Relaxed point defects in YCo2Si2 (I4/mmm)

Each is one defect in a periodic cell, named by the atoms that it adds and removes. Nearby atoms may have rearranged, and its site needn't be the most stable one. Unless it was free, the lattice is the bulk crystal's, which may come from another functional.

One Y vacancy (Co24Si24Y11), relaxed in r2SCAN:
59
Lattice="0 0 9.7331 -7.7013 7.7013 0 -1.9253 -9.6266 -4.8665" pbc="T T T"
Co -1.926 -7.704 -2.412
Co -3.851 -5.783 -2.44
Co -5.783 -3.851 -2.44
Co -1.925 -3.843 -2.425
Co -7.704 -1.926 -2.412
Co -3.843 -1.925 -2.425
Si -1.924 -5.774 -1.265
Si -5.774 -1.924 -1.265
Si -1.887 -1.887 -1.256
Si -5.777 1.925 -1.267
Y -3.834 -3.834 0
Y -7.691 0.011 0
Y -3.84 0 0
Y -7.701 3.861 0
Y -3.851 3.851 0
Si -1.924 -5.774 1.265
Si -5.774 -1.924 1.265
Si -1.887 -1.887 1.256
Si -5.777 1.925 1.267
Si -1.891 1.891 1.255
Si -5.811 5.811 1.255
Co -1.926 -7.704 2.412
Co -3.851 -5.783 2.44
Co -5.783 -3.851 2.44
Co -1.925 -3.843 2.425
Co -7.704 -1.926 2.412
Co -3.843 -1.925 2.425
Co -5.784 0 2.442
Co -7.702 1.917 2.442
Co -3.843 1.925 2.426
Co -5.776 3.858 2.426
Co -1.923 0.001 2.455
Co -7.7 5.778 2.455
Si -3.85 -3.85 3.6
Si -7.739 -0.038 3.61
Si -3.853 -0.001 3.601
Si 0 0 3.617
Si -7.702 3.849 3.601
Si -3.851 3.851 3.598
Y -1.926 -5.787 4.867
Y -5.787 -1.926 4.867
Y -1.936 -1.936 4.867
Y -5.792 1.909 4.867
Y -1.936 1.936 4.867
Y -5.766 5.766 4.867
Si -3.85 -3.85 6.134
Si -7.739 -0.038 6.123
Si -3.853 -0.001 6.132
Si 0 0 6.116
Si -7.702 3.849 6.132
Si -3.851 3.851 6.135
Co -5.784 0 7.291
Co -1.923 0.001 7.278
Co -7.702 1.917 7.291
Co -3.843 1.925 7.307
Co -5.776 3.858 7.307
Co -7.7 5.778 7.278
Si -1.891 1.891 8.478
Si -5.811 5.811 8.478

One Co vacancy (Co23Si24Y12), relaxed in r2SCAN:
59
Lattice="0 0 9.7331 -7.7013 7.7013 0 -1.9253 -9.6266 -4.8665" pbc="T T T"
Y -5.76 -5.787 -4.849
Si -3.735 -7.706 -3.45
Co -3.891 -5.736 -2.433
Co -5.776 -3.851 -2.433
Co -7.661 -1.965 -2.433
Co -5.785 0.003 -2.429
Si -1.93 -9.511 -1.417
Si -1.92 -5.892 -1.417
Si -5.763 -1.929 -1.255
Si -1.92 -1.925 -1.268
Si -5.76 1.939 -1.256
Y -3.84 -3.866 -0.018
Y -7.712 -3.835 -0.018
Y -7.7 0 -0.02
Y -3.843 0.01 0.017
Y 0 -0.001 0.02
Y -7.711 3.843 -0.017
Si -1.927 -9.611 1.24
Si -1.924 -5.792 1.24
Si -5.769 -5.775 1.263
Si -5.783 -1.926 1.263
Si -1.939 -1.942 1.256
Si -5.776 1.92 1.268
Si -5.772 5.763 1.255
Co -1.925 -7.701 2.433
Co -3.84 -5.787 2.433
Co -5.776 -3.851 2.433
Co -1.927 -3.864 2.425
Co -7.712 -1.915 2.433
Co -3.871 -1.945 2.433
Co -1.975 -0.05 2.433
Co -5.789 -0.002 2.441
Co -7.71 1.916 2.433
Co -3.842 1.922 2.438
Co -5.78 3.846 2.433
Co -7.705 5.785 2.429
Si -3.835 -7.703 3.626
Si -3.852 -3.857 3.604
Si -7.7 -3.844 3.604
Si -7.717 0.001 3.626
Si -3.867 -0.014 3.611
Si -7.706 3.851 3.599
Si -3.863 3.855 3.611
Y -1.915 -1.918 4.85
Y -1.926 1.926 4.847
Y -1.926 -5.775 4.886
Y -5.792 -1.914 4.884
Y -5.784 1.915 4.884
Si -3.855 -3.838 6.122
Si -3.851 0.005 6.135
Si -7.688 3.867 6.122
Si -7.817 0.005 6.283
Co -1.922 -3.859 7.295
Co -3.846 -1.921 7.3
Co -1.916 0.009 7.3
Co -3.838 1.927 7.308
Co -7.651 1.975 7.3
Co -5.756 3.871 7.3
Co -7.7 5.789 7.292

One Si vacancy (Co24Si23Y12), relaxed in r2SCAN:
59
Lattice="0 0 9.7331 -7.7013 7.7013 0 -1.9253 -9.6266 -4.8665" pbc="T T T"
Co -1.925 -7.723 -2.443
Co -3.86 -5.77 -2.43
Co -5.77 -3.86 -2.43
Co -7.723 -1.925 -2.443
Si -1.922 -5.797 -1.288
Si -5.797 -1.922 -1.288
Si -5.768 1.933 -1.257
Si -1.928 -1.928 -1.243
Y -3.852 -3.852 -0.002
Y -7.732 -0.031 -0.033
Y -3.845 0 0.028
Y 0 0 0.013
Y -7.701 3.856 0.028
Y -3.851 3.851 0.014
Si -1.93 -5.784 1.257
Si -5.784 -1.93 1.257
Si -1.924 -1.924 1.303
Si -5.781 1.92 1.266
Si -1.919 1.919 1.295
Si -5.782 5.782 1.295
Co -3.853 -5.785 2.432
Co -5.785 -3.853 2.432
Co -1.943 -3.867 2.437
Co -3.867 -1.943 2.437
Co -5.783 -0.007 2.431
Co -1.904 -0.001 2.424
Co -7.708 1.918 2.431
Co -3.856 1.935 2.436
Co -5.766 3.845 2.436
Co -7.702 5.798 2.424
Co -1.925 -7.695 2.455
Co -7.695 -1.925 2.455
Si -3.859 -3.859 3.61
Si -7.699 0.003 3.623
Si -3.83 -0.003 3.579
Si -7.705 3.871 3.579
Si -3.851 3.851 3.618
Y -1.894 -1.894 4.833
Y -1.892 1.892 4.834
Y -5.809 5.809 4.834
Y -1.925 -5.782 4.895
Y -5.782 -1.925 4.895
Y -5.775 1.926 4.864
Si -3.845 -3.845 6.133
Si -3.842 0.005 6.123
Si -7.696 3.859 6.123
Si -3.851 3.851 6.124
Si -7.703 -0.001 6.169
Si 0 0 6.189
Co -1.919 -3.844 7.298
Co -3.844 -1.919 7.298
Co -5.759 0.018 7.304
Co -1.932 0 7.321
Co -7.684 1.942 7.304
Co -3.842 1.927 7.298
Co -5.774 3.86 7.298
Co -7.702 5.769 7.321
Si -1.929 1.929 8.485
Si -5.773 5.773 8.485
